Relaxed structures from a DFT study of N on O's site in amorphous In-Ga-Zn oxide (In:Ga:Zn = 4:2:3)

They can include metastable forms and reference structures, such as a clean host or a free molecule. Learned potentials proposed many of the starting structures, and made any amorphous part.

A periodic cell (Ga16In32NO95Zn24, charge -1), relaxed in HSE06:
168
Lattice="12.9054 0 0 0 12.9054 0 0 0 12.9054" pbc="T T T"
O 11.187 8.851 0.149
O 11.75 11.883 0.086
O 9.491 1.504 0.183
Ga 11.539 5.84 0.248
O 8.656 10.392 0.347
O 12.062 4.029 0.395
O 0.355 6.633 0.53
O 2.431 4.244 0.633
In 9.037 8.23 0.711
In 6.425 10.398 0.735
In 0.325 8.777 0.802
In 11.326 0.863 0.866
O 6.644 0.979 0.891
O 5.07 6.269 0.952
O 0.527 1.296 1.081
Zn 6.165 2.876 1.141
O 10.003 6.386 1.122
O 6.973 8.331 1.1
O 3.636 1.776 1.293
Zn 0.846 3.268 1.29
O 2.35 9.058 1.343
In 10.657 10.607 1.343
Ga 3.173 0.027 1.367
O 7.947 3.764 1.401
O 4.599 11.76 1.409
Zn 8.378 0.512 1.53
Zn 3.804 4.972 1.892
O 9.982 12.416 2.102
O 12.589 10.21 2.202
In 6.269 6.977 2.498
O 5.215 3.799 2.62
Zn 0.839 6.167 2.63
O 9.643 9.037 2.634
O 6.997 11.19 2.622
O 12.011 5.471 2.835
O 2.731 6.219 2.925
O 11.511 1.743 3.027
Ga 8.467 3.288 3.034
Ga 5.428 12.039 3.047
O 2.461 0.019 3.142
Zn 2.501 8.349 3.084
Zn 4.16 2.128 3.156
In 10.125 6.333 3.241
O 1.041 3.188 3.285
In 0.644 1.056 3.357
O 8.587 1.444 3.373
O 8.067 6.474 3.449
O 0.579 7.915 3.587
O 5.51 0.777 3.821
In 11.899 3.669 3.837
In 8.151 9.872 3.783
O 9.822 4.197 3.905
Ga 12.894 10.48 3.941
In 10.272 0.217 4.009
O 6.336 8.636 3.976
O 4.317 11.011 4.106
O 12.332 12.255 4.193
O 5.444 6.013 4.388
O 7.269 3.421 4.523
Zn 7.085 1.407 4.64
Ga 5.473 4.133 4.636
Ga 2.909 12.034 4.73
O 3.836 3.176 4.765
Zn 3.484 6.351 4.766
O 3.263 8.312 4.872
O 9.092 11.476 4.903
Ga 12.463 7.771 5.09
O 11.832 9.522 5.107
O 1.5 10.784 5.083
O 10.958 6.72 5.22
In 7.234 7.131 5.257
In 4.979 9.466 5.324
O 1.161 1.275 5.448
In 1.881 3.42 5.48
Zn 8.834 4.082 5.642
O 12.745 3.958 5.707
O 8.501 8.82 5.741
O 10.801 0.729 5.943
O 2.508 5.416 6.101
In 10.155 10.104 6.246
O 3.522 12.725 6.283
In 12.631 12.663 6.272
O 8.329 5.755 6.439
O 6.347 10.835 6.361
Zn 7.857 12.067 6.425
In 2.107 9.294 6.511
O 7.919 1.152 6.581
O 5.813 4.072 6.585
O 0.679 7.741 6.621
O 9.997 3.274 6.929
In 9.98 6.752 7.119
O 6.289 7.633 7.081
O 3.949 9.854 7.092
Ga 9.751 1.494 7.197
Zn 2.36 1.038 7.26
Zn 4.714 11.64 7.346
Zn 6.888 2.572 7.517
Ga 1.679 6.321 7.453
O 11.548 11.156 7.473
O 2.522 3.004 7.647
In 11.919 3.887 7.56
O 10.562 8.549 7.664
In 7.27 9.423 7.664
Zn 4.316 3.646 7.821
O 8.757 10.926 7.756
In 6.707 5.642 7.935
O 0.739 0.031 7.984
O 0.562 5.213 8.392
In 12.207 9.35 8.543
O 1.305 9.903 8.459
O 10.853 5.507 8.597
O 2.776 7.164 8.675
O 10.372 0.855 8.799
O 5.443 2.177 8.791
O 7.755 3.861 8.752
Zn 10.194 11.684 8.91
O 12.637 2.658 9.028
O 3.043 0.509 9.072
O 5.182 4.918 9.14
O 5.48 11.96 9.082
O 8.181 6.668 9.161
Zn 12.396 0.79 9.393
In 1.959 11.727 9.358
Ga 4.755 0.654 9.592
In 1.594 3.372 9.582
Ga 12.301 5.984 9.812
O 12.901 7.718 9.78
O 6.946 9.438 9.781
In 9.213 4.942 9.991
Zn 3.922 6.107 9.963
In 1.979 8.546 10.116
O 11.131 9.982 10.218
In 6.409 3.371 10.387
O 3.223 10.353 10.439
Ga 7.345 7.702 10.459
Zn 5.259 10.57 10.491
O 9.448 12.149 10.625
O 0.446 12.387 10.627
O 2.972 4.446 10.72
In 9.542 1.3 10.876
O 7.436 1.584 10.936
O 0.218 4.657 10.918
N 10.085 3.385 11.041
O 5.81 6.965 11.113
Zn 10.874 8.277 11.178
In 8.424 10.539 11.19
O 11.054 6.306 11.317
O 4.735 1.021 11.402
O 1.796 2.063 11.362
O 8.776 8.357 11.447
O 7.704 4.749 11.526
O 2.944 7.192 11.5
Zn 12.316 10.905 11.477
Ga 11.873 3.328 11.55
O 12.038 1.483 11.667
O 0.981 9.596 11.837
O 6.588 11.573 11.813
Ga 6.399 0.522 12.049
Ga 0.869 0.631 12.122
In 1.755 5.586 12.121
In 3.518 2.724 12.261
O 5.4 3.614 12.314
Zn 6.172 5.468 12.42
Zn 4.607 7.719 12.531
O 4.833 9.609 12.465
In 2.864 10.348 12.637
Zn 8.943 3.506 12.685
O 2.184 12.307 12.878

A periodic cell (Ga16In32O96Zn24), relaxed in r2SCAN:
168
Lattice="12.9054 0 0 0 12.9054 0 0 0 12.9054" pbc="T T T"
O 11.851 11.957 0.047
O 11.182 8.83 0.104
O 9.498 1.603 0.173
O 12.061 3.867 0.445
O 8.715 10.364 0.383
O 2.463 4.244 0.614
O 0.37 6.579 0.558
In 9.067 8.18 0.677
In 6.439 10.382 0.739
Ga 11.66 5.631 0.827
In 0.332 8.728 0.768
In 11.333 0.933 0.895
O 6.66 0.963 0.886
O 5.068 6.23 0.923
O 0.548 1.268 1.071
O 9.986 6.3 1.129
O 6.994 8.306 1.084
Zn 6.112 2.835 1.165
In 10.707 10.644 1.235
Ga 3.222 0.031 1.344
O 3.679 1.787 1.266
Zn 0.973 3.19 1.27
O 2.357 9.031 1.349
O 7.87 3.784 1.409
O 4.621 11.727 1.407
Zn 8.377 0.53 1.543
Zn 3.817 4.945 1.89
O 9.989 12.429 2.05
O 12.563 10.161 2.172
In 6.248 6.95 2.477
O 5.196 3.773 2.639
O 7.036 11.168 2.625
O 12.013 5.52 2.733
Zn 0.921 6.145 2.728
O 9.642 8.775 2.709
O 2.786 6.217 2.936
O 11.509 1.743 3.019
Ga 8.453 3.341 3.032
O 2.525 0.065 3.139
Zn 2.537 8.376 3.094
Ga 5.451 11.998 3.061
Zn 4.146 2.084 3.174
O 1.032 3.216 3.262
In 10.043 6.543 3.28
In 0.658 1.051 3.354
O 8.611 1.468 3.357
O 7.987 6.348 3.459
O 0.61 7.901 3.616
O 5.532 0.753 3.808
In 11.871 3.685 3.808
In 8.165 9.804 3.781
O 9.83 4.259 3.874
Ga 12.9 10.468 3.907
In 10.27 0.196 4
O 6.332 8.616 3.961
O 4.32 10.98 4.114
O 12.337 12.246 4.128
O 5.407 5.988 4.398
O 7.268 3.406 4.532
Zn 7.103 1.392 4.63
Ga 5.466 4.107 4.643
Ga 2.939 12.048 4.729
O 3.845 3.119 4.793
Zn 3.497 6.356 4.795
O 3.251 8.315 4.888
O 9.101 11.426 4.874
Ga 12.489 7.78 5.123
O 11.848 9.53 5.1
O 1.484 10.831 5.095
O 10.993 6.709 5.193
In 7.173 7.079 5.252
O 1.169 1.266 5.436
In 4.997 9.432 5.36
In 1.885 3.422 5.468
Zn 8.846 4.068 5.624
O 12.752 3.999 5.657
O 8.536 8.732 5.772
O 10.811 0.617 5.96
O 2.493 5.421 6.093
In 12.688 12.589 6.241
In 10.172 10.105 6.259
O 6.377 10.818 6.346
O 3.553 12.738 6.29
O 8.301 5.722 6.423
Zn 7.864 12.059 6.412
In 2.116 9.315 6.523
O 7.931 1.131 6.568
O 5.82 4.066 6.596
O 0.671 7.758 6.673
O 10.015 3.199 6.844
O 6.21 7.651 7.046
In 9.935 6.781 7.061
O 3.96 9.88 7.121
Ga 9.763 1.436 7.186
Zn 2.393 1.051 7.253
Zn 4.758 11.65 7.331
Zn 6.967 2.607 7.5
In 11.912 3.861 7.507
Ga 1.694 6.317 7.471
O 11.591 11.138 7.498
O 2.526 3.007 7.635
O 10.585 8.543 7.669
In 7.298 9.39 7.663
Zn 4.332 3.61 7.823
O 8.778 10.931 7.761
In 6.693 5.646 7.932
O 0.78 0.041 7.966
O 0.575 5.185 8.388
O 10.836 5.457 8.449
In 12.252 9.307 8.544
O 1.341 9.917 8.475
O 2.824 7.146 8.672
O 10.377 0.855 8.825
O 5.515 2.169 8.762
O 7.832 3.899 8.778
Zn 10.241 11.641 8.929
O 3.046 0.59 9.11
O 12.588 2.667 9.06
O 8.132 6.761 9.094
O 5.506 11.967 9.07
O 5.194 4.879 9.158
Zn 12.418 0.77 9.338
In 2.008 11.751 9.356
Ga 4.787 0.665 9.564
In 1.579 3.363 9.562
Ga 12.26 5.99 9.733
O 0.056 7.693 9.79
O 6.914 9.459 9.778
In 9.272 5.118 10.011
Zn 3.949 6.087 9.975
In 2.027 8.547 10.109
O 11.142 9.949 10.218
In 6.46 3.368 10.367
Ga 7.297 7.725 10.447
O 3.261 10.371 10.446
Zn 5.275 10.575 10.479
O 0.444 12.393 10.602
O 2.969 4.422 10.71
O 9.527 12.099 10.663
In 9.653 1.242 10.899
O 0.17 4.69 10.927
O 7.556 1.62 10.973
O 10.144 3.415 11.001
O 10.832 6.295 10.969
O 5.81 6.907 11.109
Zn 10.844 8.217 11.118
In 8.44 10.512 11.192
O 4.801 1.044 11.377
O 1.714 2.082 11.414
O 8.736 8.352 11.441
Zn 12.331 10.886 11.442
Ga 11.928 3.337 11.537
O 7.811 4.738 11.547
O 2.966 7.182 11.502
O 11.933 1.489 11.622
O 1 9.599 11.833
O 6.627 11.572 11.812
Ga 6.462 0.528 12.028
Ga 0.839 0.575 12.132
In 1.746 5.587 12.101
In 3.533 2.723 12.206
O 5.447 3.607 12.295
Zn 6.227 5.438 12.432
O 4.866 9.579 12.45
Zn 4.621 7.692 12.535
In 2.897 10.337 12.649
Zn 8.837 3.459 12.686
O 2.22 12.307 12.86
